Relaxed crystal structures

V2WO8 (Cm), relaxed in r2SCAN+rVV10:
{"group": "Cm", "cell": {"a": 18.976, "b": 3.663, "c": 4.037, "beta": 90.18}, "sites": [["V", "2a", 0, 0, 0], ["V", "2a", 0.3793, 0, 0.2039], ["W", "2a", 0.19, 0, 0.0274], ["O", "2a", 0.0004, 0, 0.6084], ["O", "2a", 0.0908, 0, 0.0962], ["O", "2a", 0.1898, 0, 0.5985], ["O", "2a", 0.2884, 0, 0.1014], ["O", "2a", 0.378, 0, 0.5955], ["O", "2a", 0.4808, 0, 0.0951], ["O", "2a", 0.6894, 0, 0.1144], ["O", "2a", 0.898, 0, 0.1097]]}

Tl4WO5 (I4), relaxed in r2SCAN+rVV10:
{"group": "I4", "cell": {"a": 9.395, "c": 4.002}, "sites": [["W", "2a", 0, 0, 0.045], ["O", "2a", 0, 0, 0.4968], ["O", "8c", 0.1435, 0.1425, -0.0113], ["Tl", "8c", 0.3045, 0.0904, 0.5146]]}

Tl5VO5 (I-4), relaxed in r2SCAN+rVV10:
{"group": "I-4", "cell": {"a": 7.583, "c": 8.158}, "sites": [["O", "2a", 0, 0, 0], ["V", "2b", 0, 0, 0.5], ["Tl", "2c", 0, 0.5, 0.25], ["Tl", "8g", 0.236, 0.1072, 0.1543], ["O", "8g", 0.0047, 0.1827, 0.3759]]}

Tl5VO5 (P1), no spin, relaxed in r2SCAN+rVV10:
{"group": "P1", "cell": {"a": 6.755, "b": 8.137, "c": 8.499, "alpha": 38.71, "beta": 54.63, "gamma": 75.13}, "sites": [["O", "1a", 0, 0, 0], ["V", "1a", 0.495, 0.4202, 0.1209], ["Tl", "1a", 0.4753, 0.1364, 0.7523], ["Tl", "1a", 0.0003, 1.0865, 0.3059], ["Tl", "1a", 0.5491, 0.7985, 0.4098], ["Tl", "1a", 0.025, 0.7674, 0.9249], ["Tl", "1a", 0.0744, 0.48, 0.5523], ["O", "1a", 0.6205, 0.7356, 0.9296], ["O", "1a", 0.6067, 0.4674, 0.8445], ["O", "1a", 0.5809, 0.1652, 0.365], ["O", "1a", 0.1591, 0.2965, 0.3684]]}

Tl5VO5 (P1), relaxed in r2SCAN+rVV10:
{"group": "P1", "cell": {"a": 6.082, "b": 8.048, "c": 8.593, "alpha": 40.11, "beta": 56.75, "gamma": 73.26}, "sites": [["O", "1a", 0, 0, 0], ["V", "1a", 0.4461, 0.4291, 0.2041], ["Tl", "1a", 0.4332, 0.0747, 0.8884], ["Tl", "1a", 0.9327, 0.11, 0.3561], ["Tl", "1a", 0.569, 0.7721, 0.4061], ["Tl", "1a", 0.0669, 0.7884, 0.8917], ["Tl", "1a", 0.9682, 0.434, 0.6748], ["O", "1a", 0.5524, 0.7593, 0.8701], ["O", "1a", 0.574, 0.2289, 0.1758], ["O", "1a", 0.5506, 0.3869, 0.3802], ["O", "1a", 0.1001, 0.3445, 0.3898]]}

Tl5VO5 (P1), no spin, relaxed in r2SCAN+rVV10:
{"group": "P1", "cell": {"a": 6.381, "b": 6.082, "c": 7.316, "alpha": 100.8, "beta": 71.61, "gamma": 125.32}, "sites": [["O", "1a", 0, 0, 0], ["Tl", "1a", 0.2279, -0.0248, 0.1783], ["Tl", "1a", 0.9253, 0.3216, -0.0369], ["Tl", "1a", 0.566, 0.643, 0.1087], ["Tl", "1a", 0.2115, 0.9587, 0.6801], ["Tl", "1a", 0.89, 0.2889, 0.4661], ["V", "1a", 0.5708, 0.6502, 0.6332], ["O", "1a", 0.771, 0.7499, 0.4047], ["O", "1a", 0.6556, 0.4899, 0.7342], ["O", "1a", 0.613, 0.9308, 0.7671], ["O", "1a", 0.2407, 0.4226, 0.6294]]}

Tl5VO5 (P21), relaxed in r2SCAN+rVV10:
{"group": "P2_1", "cell": {"a": 6.066, "b": 13.832, "c": 6.396, "beta": 124.27}, "sites": [["O", "2a", 0.2558, 0, 0.2421], ["Tl", "2a", 0.2383, 0.0824, 0.544], ["Tl", "2a", 0.5818, 0.988, 0.16], ["Tl", "2a", 0.9023, 0.0603, 0.8622], ["Tl", "2a", 0.2169, 0.836, 0.325], ["Tl", "2a", 0.5357, 0.7417, 0.9311], ["V", "2a", 0.9116, 0.8233, 0.6802], ["O", "2a", 1.0036, 0.7078, 0.7918], ["O", "2a", 0.7534, 0.8751, 0.8041], ["O", "2a", 0.1952, 0.8876, 0.7718], ["O", "2a", 0.6897, 0.8216, 0.3534]]}

Tl4WO5 (P1), no spin, relaxed in r2SCAN+rVV10:
{"group": "P1", "cell": {"a": 6.257, "b": 7.592, "c": 7.894, "alpha": 44.53, "beta": 60.61, "gamma": 79.84}, "sites": [["O", "1a", 0, 0, 0], ["W", "1a", 0.3919, 0.4282, 0.1895], ["Tl", "1a", 0.4253, 0.0785, 0.8821], ["Tl", "1a", 0.6033, 0.7592, 0.4313], ["Tl", "1a", -0.0005, 0.7754, 0.8935], ["Tl", "1a", 0.9811, 0.4274, 0.6964], ["O", "1a", 0.5005, 0.749, 0.8386], ["O", "1a", 0.5158, 0.2057, 0.1754], ["O", "1a", 0.4883, 0.4429, 0.3592], ["O", "1a", 0.0528, 0.3352, 0.3801]]}

Tl5VO5 (P1), no spin, relaxed in r2SCAN+rVV10:
{"group": "P1", "cell": {"a": 5.628, "b": 6.678, "c": 7.392, "alpha": 111.12, "beta": 79.59, "gamma": 120.83}, "sites": [["O", "1a", 0, 0, 0], ["Tl", "1a", 0.2403, 0.0049, 0.2276], ["Tl", "1a", -0.0602, 0.3491, 0.1442], ["Tl", "1a", 0.5767, 0.6706, -0.0174], ["Tl", "1a", 0.2305, 0.0268, 0.708], ["Tl", "1a", 0.9373, 0.3488, 0.6537], ["V", "1a", 0.5815, 0.6783, 0.5056], ["O", "1a", 0.4665, 0.8, 0.7267], ["O", "1a", 0.7977, 0.5899, 0.5474], ["O", "1a", 0.7612, 0.8958, 0.3909], ["O", "1a", 0.2897, 0.4265, 0.3749]]}

Tl5VO5 (P1), relaxed in r2SCAN+rVV10:
{"group": "P1", "cell": {"a": 5.628, "b": 6.678, "c": 7.392, "alpha": 111.12, "beta": 79.6, "gamma": 120.83}, "sites": [["O", "1a", 0, 0, 0], ["Tl", "1a", 0.2404, 0.005, 0.2276], ["Tl", "1a", 0.9397, 0.3491, 0.1442], ["Tl", "1a", 0.5767, 0.6707, 0.9826], ["Tl", "1a", 0.2306, 0.0269, 0.708], ["Tl", "1a", 0.9373, 0.3489, 0.6536], ["V", "1a", 0.5815, 0.6783, 0.5055], ["O", "1a", 0.4665, 0.8001, 0.7267], ["O", "1a", 0.7977, 0.5899, 0.5474], ["O", "1a", 0.7612, 0.8959, 0.3909], ["O", "1a", 0.2897, 0.4265, 0.3748]]}

In4WO5 (I4/m), relaxed in r2SCAN+rVV10:
{"group": "I4/m", "cell": {"a": 9.007, "c": 3.804}, "sites": [["In", "8h", 0.1716, 0.3923, 0], ["W", "2a", 0, 0, 0], ["O", "2b", 0, 0, 0.5], ["O", "8h", 0.1415, 0.8328, 0]]}
